Relaxed crystal structures

BaSb3 (C2/m), relaxed in r2SCAN:
{"group": "C2/m", "cell": {"a": 10.923, "b": 8.642, "c": 6.571, "beta": 112.58}, "sites": [["Ba", "4i", 0.1639, 0, 0.3237], ["Sb", "4i", 0.4894, 0, 0.7756], ["Sb", "8j", 0.1383, 0.2238, 0.7995]]}

Ba2Sb (I4/mmm), relaxed in r2SCAN:
{"group": "I4/mmm", "cell": {"a": 5.243, "c": 19.029}, "sites": [["Ba", "4c", 0, 0.5, 0], ["Ba", "4e", 0, 0, 0.3198], ["Sb", "4e", 0, 0, 0.1338]]}

Ba4Sb3 (I-43d), relaxed in r2SCAN:
{"group": "I-43d", "cell": {"a": 10.526}, "sites": [["Ba", "16c", 0.0727, 0.0727, 0.0727], ["Sb", "12a", 0.375, 0, 0.25]]}

Ba5Sb3 (I4/mcm), relaxed in r2SCAN:
{"group": "I4/mcm", "cell": {"a": 13.585, "c": 7.207}, "sites": [["Ba", "4b", 0, 0.5, 0.25], ["Ba", "16k", 0.0855, 0.2128, 0], ["Sb", "4a", 0, 0, 0.25], ["Sb", "8h", 0.1591, 0.6591, 0]]}

Ba7Sb2 (P4/mmm), no spin, relaxed in r2SCAN:
{"group": "P4/mmm", "cell": {"a": 5.208, "c": 17.172}, "sites": [["Ba", "2f", 0, 0.5, 0], ["Ba", "2h", 0.5, 0.5, 0.2012], ["Ba", "2g", 0, 0, 0.3486], ["Ba", "1d", 0.5, 0.5, 0.5], ["Sb", "2g", 0, 0, 0.1459]]}

Ba2Sb (I422), relaxed in r2SCAN:
{"group": "I422", "cell": {"a": 13.553, "c": 7.184}, "sites": [["Ba", "4c", 0, 0.5, 0], ["Ba", "16k", 0.0857, 0.2142, 0.2465], ["Sb", "2a", 0, 0, 0], ["Sb", "8j", 0.16, 0.66, 0.25]]}

Ba5Sb3 (P4/mmm), no spin, relaxed in r2SCAN:
{"group": "P4/mmm", "cell": {"a": 5.147, "c": 13.658}, "sites": [["Ba", "2f", 0, 0.5, 0], ["Ba", "2h", 0.5, 0.5, 0.2588], ["Ba", "1b", 0, 0, 0.5], ["Sb", "1d", 0.5, 0.5, 0.5], ["Sb", "2g", 0, 0, 0.1828]]}

Ba3Sb (I4/mmm), relaxed in r2SCAN:
{"group": "I4/mmm", "cell": {"a": 5.218, "c": 29.36}, "sites": [["Ba", "4c", 0, 0.5, 0], ["Ba", "4e", 0, 0, 0.383], ["Ba", "4e", 0, 0, 0.206], ["Sb", "4e", 0, 0, 0.0858]]}

Ba2Sb (P4/nmm), relaxed in r2SCAN:
{"group": "P4/nmm", "origin": 1, "cell": {"a": 5.206, "c": 9.625}, "sites": [["Ba", "2a", 0, 0, 0], ["Ba", "2c", 0, 0.5, 0.3596], ["Sb", "2c", 0, 0.5, 0.7304]]}
